Relaxed crystal structures

Ba3VAs3O (Pnma), relaxed in r2SCAN+rVV10:
{"group": "Pnma", "cell": {"a": 6.652, "b": 10.976, "c": 13.166}, "sites": [["Ba", "4c", 0.1882, 0.25, 0.1136], ["Ba", "8d", 0.2228, 0.5459, 0.3614], ["V", "4c", 0.1538, 0.25, 0.5373], ["As", "4c", 0.1851, 0.25, 0.3596], ["As", "8d", 0.2195, 0.567, 0.1031], ["O", "4c", 0.3947, 0.25, 0.9417]]}
